Relaxed structures: Fm-3m Co2FeAl(110) on Pmmn RuB2(110)

1 cell of Co2FeAl(110) on 1 of RuB2(110), with [1-10] along [001]; the film is strained by +1.2% and −3.3% in the plane and +1.2% along its normal. The learned potential PET-MAD placed the film on the substrate, for up to three pairs of terminations. DFT then relaxed up to 6 Å on each side of the interface, with the rest of the substrate held and the rest of the film rigid, and the same atoms of each slab alone.

The interface (6 Al, 20 B, 12 Co, 6 Fe and 10 Ru atoms), relaxed in r2SCAN+rVV10:
54
Lattice="4.0377 0 0 0 5.4553 0 0 0 35.84" pbc="T T F"
B 2.603 1.454 6.758
B 1.439 4.181 6.757
Ru 0.62 0.614 7.15
Ru 3.424 3.344 7.15
B 1.445 2.57 7.42
B 2.6 5.298 7.415
B 1.463 0.214 9.044
B 2.577 2.943 9.044
Ru 0.616 2.172 9.557
Ru 3.424 4.9 9.557
B 2.571 1.389 9.997
B 1.47 4.117 9.997
B 1.463 1.726 11.475
B 2.575 4.454 11.475
Ru 3.42 0.954 11.95
Ru 0.618 3.682 11.95
B 1.463 0.182 12.426
B 2.575 2.91 12.426
B 2.567 0.528 13.907
B 1.475 3.257 13.905
Ru 3.434 2.472 14.379
Ru 0.606 5.199 14.376
B 1.48 1.7 14.862
B 2.56 4.426 14.865
B 2.572 2.067 16.401
B 1.461 4.796 16.391
Ru 0.593 1.315 16.748
Ru 3.441 4.034 16.772
B 2.604 0.466 17.331
B 1.417 3.2 17.331
Co 0.104 0.167 18.998
Co 0.234 2.889 19.029
Fe 2.184 1.573 19.078
Al 2.204 4.269 19.134
Co 2.181 0.187 21.072
Al 0.162 1.536 21.068
Co 2.189 2.9 21.093
Fe 0.169 4.266 21.078
Co 0.172 0.178 23.091
Fe 2.188 1.541 23.113
Co 0.173 2.904 23.093
Al 2.194 4.272 23.111
Co 2.198 0.179 25.125
Al 0.179 1.542 25.125
Co 2.198 2.906 25.125
Fe 0.179 4.27 25.125
Co 0.179 0.179 27.144
Fe 2.198 1.542 27.144
Co 0.179 2.906 27.144
Al 2.198 4.27 27.144
Co 2.198 0.179 29.163
Al 0.179 1.542 29.163
Co 2.198 2.906 29.163
Fe 0.179 4.27 29.163

The strained slab of Fm-3m Co2FeAl(110) alone (6 Al, 12 Co and 6 Fe atoms), relaxed in r2SCAN+rVV10:
24
Lattice="4.0377 0 0 0 5.4553 0 0 0 24" pbc="T T F"
Al 2.278 4.394 6.877
Co 0.259 0.301 6.961
Fe 2.278 1.666 7.026
Co 0.259 3.032 6.961
Co 2.278 0.297 8.958
Al 0.259 1.667 8.983
Co 2.278 3.036 8.958
Fe 0.259 4.394 8.954
Co 0.259 0.299 10.986
Fe 2.278 1.667 10.99
Co 0.259 3.034 10.985
Al 2.278 4.394 10.993
Co 2.279 0.303 13.009
Al 0.26 1.667 13.009
Co 2.279 3.031 13.009
Fe 0.26 4.394 13.009
Co 0.26 0.303 15.029
Fe 2.279 1.667 15.029
Co 0.26 3.031 15.029
Al 2.279 4.394 15.029
Co 2.279 0.303 17.048
Al 0.26 1.667 17.048
Co 2.279 3.031 17.048
Fe 0.26 4.394 17.048
